Relaxed surfaces of ScMg3AsS3O16 (P-4m2)

Miller indices refer to the conventional cell with roughly a = 6.6 Å, c = 5.8 Å. A slab's termination, or an adsorbate's site, needn't be the most stable one. Unless it was free, the lattice is the bulk crystal's, which may come from another functional.

A (100) slab (2 As, 6 Mg, 32 O, 6 S and 2 Sc atoms), relaxed in r2SCAN with the first 20 atoms held:
48
Lattice="5.8237 0 0 0 6.5926 0 0 0 27.2172" pbc="T T F"
Sc 0 0 11.912
As 2.912 0 11.912
O 1.793 1.263 11.912
O 5.229 2.141 11.912
Mg 1.406 3.296 11.912
S 4.306 3.296 11.912
O 5.229 4.452 11.912
O 1.793 5.33 11.912
O 3.412 3.296 13.084
O 4.031 0 13.175
O 0.913 3.296 14.043
O 0.595 0 14.053
S 1.518 0 15.208
Mg 4.418 0 15.208
O 2.411 1.172 15.208
O 4.911 2.131 15.208
S 0 3.296 15.208
Mg 2.912 3.296 15.208
O 4.911 4.462 15.208
O 2.411 5.421 15.208
O 0.6 0 7.395
O 0.91 3.296 7.433
S 1.541 0 8.503
O 2.474 1.162 8.515
O 4.848 2.137 8.535
S 5.787 3.296 8.54
O 4.848 4.456 8.535
O 2.474 5.431 8.515
Mg 4.567 0 8.712
Mg 2.748 3.296 8.748
O 0.665 0 9.732
O 0.829 3.296 9.772
O 4.045 0 10.661
O 3.402 3.296 10.746
O 0.596 0 16.369
O 0.929 3.296 16.361
O 3.922 0 17.264
O 3.425 3.296 17.314
Mg 1.527 3.296 18.359
Sc 5.731 0 18.46
O 5.274 2.15 18.474
S 4.327 3.296 18.513
O 5.274 4.442 18.474
As 2.901 0 18.644
O 1.737 1.245 18.693
O 1.737 5.348 18.693
O 3.452 3.296 19.666
O 4.119 0 19.795

A (112) slab (5 As, 15 Mg, 80 O, 15 S and 5 Sc atoms), relaxed in r2SCAN with the first 40 atoms held:
120
Lattice="9.3233 0 0 0 10.9927 0 0 0 27.2773" pbc="T T F"
O 1.514 4.571 11.466
O 5.486 7.353 11.507
O 1.502 10.128 11.54
O 5.555 2.025 11.645
O 8.43 7.878 12.216
O 3.148 3.186 12.332
O 8.499 2.432 12.428
O 3.838 5.955 12.38
O 3.159 8.722 12.418
O 7.821 10.658 12.389
O 7.809 5.202 12.476
O 3.769 0.51 12.591
O 0.893 6.363 13.163
O 0.824 1.034 13.301
O 6.175 3.816 13.341
O 6.164 9.252 13.267
S 0 2.217 13.639
Sc 4.662 2.217 13.639
Mg 2.331 4.939 13.596
As 0 7.713 13.639
Mg 4.662 7.713 13.639
S 6.992 10.429 13.586
S 6.992 4.998 13.691
Mg 2.331 10.488 13.681
O 6.175 0.618 13.936
O 0.824 3.4 13.977
O 6.164 6.174 14.01
O 0.893 9.064 14.115
O 3.769 3.924 14.686
O 8.499 2.002 14.85
O 7.809 10.225 14.802
O 3.148 1.248 14.945
O 7.821 4.768 14.888
O 3.159 6.704 14.859
O 3.838 9.471 14.897
O 8.43 7.549 15.061
O 5.555 2.409 15.632
O 1.502 5.299 15.737
O 5.486 8.073 15.77
O 1.514 10.855 15.811
O 6.496 1.583 7.168
O 4.294 10.138 7.426
O 7.917 7.52 7.475
O 7.718 3.708 7.605
O 8.049 10.56 7.828
O 5.322 3.528 7.869
S 6.563 2.75 8.025
O 0.926 3.069 8.127
O 0.873 9.495 8.142
Mg 2.816 9.317 8.19
O 6.032 6.24 8.278
Sc 5.799 10.604 8.33
S 7.001 7.318 8.544
As 9.194 4.195 8.712
O 0.518 5.72 8.798
S 9.127 10.3 8.763
Mg 4.657 4.961 8.95
O 6.233 8.573 8.902
Mg 2.11 1.805 9.021
O 0.46 0.586 9.246
O 6.783 2.342 9.415
O 3.808 0.968 9.66
O 3.126 3.629 9.902
O 7.68 7.035 9.884
O 3.811 6.416 9.997
O 8.596 9.731 10.019
O 3.172 9.209 10.071
O 8.462 4.189 10.238
O 5.731 10.496 10.546
O 5.483 4.988 10.835
O 1.499 2.22 10.88
O 1.467 7.767 10.885
Sc 9.267 6.185 11.027
As 4.65 0.689 11.101
S 2.335 3.414 11.134
Mg 6.967 8.793 11.051
S 4.651 6.191 11.184
S 2.309 8.912 11.223
Mg 6.946 3.428 11.297
Mg 0.086 0.499 11.379
Mg 0.086 3.935 15.898
Mg 6.946 1.006 15.98
S 2.335 1.019 16.143
S 2.309 6.514 16.055
S 4.651 9.235 16.093
As 4.65 3.744 16.177
Mg 6.967 6.634 16.226
Sc 9.267 9.241 16.25
O 1.499 2.214 16.397
O 1.467 7.659 16.392
O 5.483 10.438 16.442
O 5.731 4.931 16.732
O 8.462 0.245 17.04
O 3.172 6.217 17.206
O 8.596 5.696 17.259
O 3.811 9.01 17.28
O 3.126 0.804 17.375
O 7.68 8.392 17.394
O 3.808 3.465 17.618
O 6.783 2.092 17.862
O 0.46 3.848 18.032
Mg 2.11 2.628 18.256
Mg 4.657 10.466 18.328
O 6.233 6.854 18.375
S 9.127 5.126 18.515
O 0.518 9.706 18.48
As 9.194 0.239 18.565
S 7.001 8.109 18.733
Sc 5.799 4.823 18.947
O 6.032 9.187 18.999
O 0.873 5.932 19.135
Mg 2.816 6.11 19.087
O 0.926 1.365 19.15
S 6.563 1.684 19.253
O 5.322 0.906 19.409
O 8.049 4.866 19.45
O 7.718 0.726 19.673
O 7.917 7.907 19.802
O 4.294 5.288 19.851
O 6.496 2.851 20.109

A (110) slab (3 As, 9 Mg, 48 O, 9 S and 3 Sc atoms), relaxed in r2SCAN with the first 36 atoms held:
72
Lattice="5.8237 0 0 0 9.3233 0 0 0 30.602" pbc="T T F"
O 1.793 0.893 12.112
O 4.031 8.43 12.112
O 0.913 3.838 12.181
O 4.911 5.486 12.181
Sc 0 0 13.005
As 2.912 0 13.005
S 0 4.662 13.005
Mg 2.912 4.662 13.005
O 4.911 3.838 13.829
O 0.913 5.486 13.829
O 4.031 0.893 13.898
O 1.793 8.43 13.898
O 0.595 1.514 14.518
O 2.411 3.159 14.507
O 3.412 6.164 14.507
O 5.229 7.809 14.518
S 1.518 2.331 15.335
Mg 4.418 2.331 15.335
Mg 1.406 6.992 15.335
S 4.306 6.992 15.335
O 2.411 1.502 16.164
O 0.595 3.148 16.152
O 5.229 6.175 16.152
O 3.412 7.821 16.164
O 4.911 0.824 16.842
O 4.031 3.769 16.773
O 1.793 5.555 16.773
O 0.913 8.499 16.842
S 0 0 17.666
Mg 2.912 0 17.666
Sc 0 4.662 17.666
As 2.912 4.662 17.666
O 0.913 0.824 18.49
O 4.911 8.499 18.49
O 1.793 3.769 18.559
O 4.031 5.555 18.559
O 4.193 3.962 7.335
O 1.631 5.361 7.335
As 2.912 4.662 8.188
Sc 0 4.662 8.45
O 1.864 3.68 9.147
O 3.959 5.643 9.147
O 5.308 3.114 9.838
O 0.516 6.209 9.838
O 3.469 1.479 9.859
O 2.354 7.844 9.859
S 4.365 2.293 10.653
S 1.459 7.03 10.653
Mg 1.594 2.454 10.768
Mg 4.23 6.87 10.768
O 5.314 1.496 11.47
O 3.5 3.167 11.507
O 2.323 6.157 11.507
O 0.51 7.827 11.47
O 3.293 1.422 19.2
O 5.104 3.094 19.186
O 0.72 6.229 19.186
O 2.531 7.901 19.2
Mg 1.195 2.39 19.913
Mg 4.629 6.933 19.913
S 4.226 2.216 20.035
S 1.598 7.108 20.035
O 5.143 1.407 20.818
O 0.681 7.916 20.818
O 3.288 3.039 20.856
O 2.535 6.284 20.856
O 0.816 3.734 21.457
O 5.008 5.589 21.457
Mg 2.912 4.662 22.035
S 0 4.662 22.323
O 4.778 3.99 23.11
O 1.045 5.334 23.11

A (210) slab (4 As, 12 Mg, 64 O, 12 S and 4 Sc atoms), relaxed in r2SCAN with the first 44 atoms held:
96
Lattice="5.8237 0 0 0 14.7414 0 0 0 28.8561" pbc="T T F"
O 0.913 0.953 11.96
O 3.412 8.321 11.954
O 2.411 3.374 12.052
O 1.793 10.664 12.093
O 4.911 2.517 12.481
O 5.229 9.878 12.485
O 0.595 4.939 12.561
O 4.031 12.358 12.657
S 0 1.474 13.002
Mg 2.912 1.474 13.002
Mg 1.406 8.845 13.002
S 4.306 8.845 13.002
O 4.031 5.332 13.347
O 0.595 12.751 13.443
O 4.911 0.432 13.523
O 5.229 7.811 13.519
O 1.793 7.026 13.911
O 0.913 1.995 14.044
O 2.411 14.315 13.952
O 3.412 9.369 14.05
Sc 0 5.897 14.476
As 2.912 5.897 14.476
S 1.518 13.267 14.476
Mg 4.418 13.267 14.476
O 3.412 2.424 14.902
O 0.913 9.798 14.908
O 1.793 4.767 15.041
O 2.411 12.219 15
O 5.229 3.982 15.434
O 4.911 11.361 15.429
O 0.595 13.784 15.51
O 4.031 6.461 15.606
Mg 1.406 2.948 15.95
S 4.306 2.948 15.95
S 0 10.319 15.95
Mg 2.912 10.319 15.95
O 4.031 14.177 16.295
O 0.595 6.854 16.391
O 5.229 1.915 16.467
O 4.911 9.277 16.471
O 1.793 1.13 16.86
O 2.411 8.419 16.9
O 3.412 3.472 16.998
O 0.913 10.84 16.993
O 4.227 2.538 7.383
O 1.673 3.874 7.824
As 2.947 2.934 8.415
Sc 0.029 2.877 8.655
O 1.888 1.709 9.018
O 1.027 6.94 9.026
O 3.502 14.158 9.006
O 5.3 1.011 9.522
O 4.807 8.289 9.457
O 3.991 3.599 9.62
S 0.007 7.378 9.994
S 4.375 14.696 10.023
Mg 1.593 0.043 10.193
Mg 2.914 7.3 10.25
O 4.119 11.21 10.408
O 0.621 3.88 10.49
O 4.982 6.255 10.54
O 5.351 13.707 10.556
O 1.787 12.824 10.85
O 2.411 5.472 11.026
O 3.491 0.486 11.111
O 0.86 7.982 11.085
S 1.516 4.416 11.535
Mg 4.416 4.434 11.475
As 2.949 11.748 11.473
Sc 5.781 11.819 11.578
Mg 4.528 7.359 17.308
As 2.905 -0.001 17.418
S 1.485 7.413 17.47
Sc 5.813 14.737 17.481
O 0.724 3.974 17.879
O 3.449 11.152 17.855
O 2.395 6.367 18.002
O 1.788 13.604 17.979
O 4.794 5.627 18.41
O 0.571 7.959 18.46
O 5.136 12.863 18.484
O 3.996 0.61 18.55
Mg 1.414 11.79 18.717
Mg 2.645 4.416 18.751
S 5.692 4.582 18.953
S 4.294 11.704 18.976
O 0.611 0.952 19.344
O 4.692 3.588 19.474
O 5.321 10.776 19.467
O 2.273 2.695 19.89
O 0.791 5.06 19.966
O 3.276 12.097 19.962
Mg 4.297 1.728 20.178
S 1.416 1.586 20.453
O 2.421 0.691 21.034
O 0.362 2.04 21.369
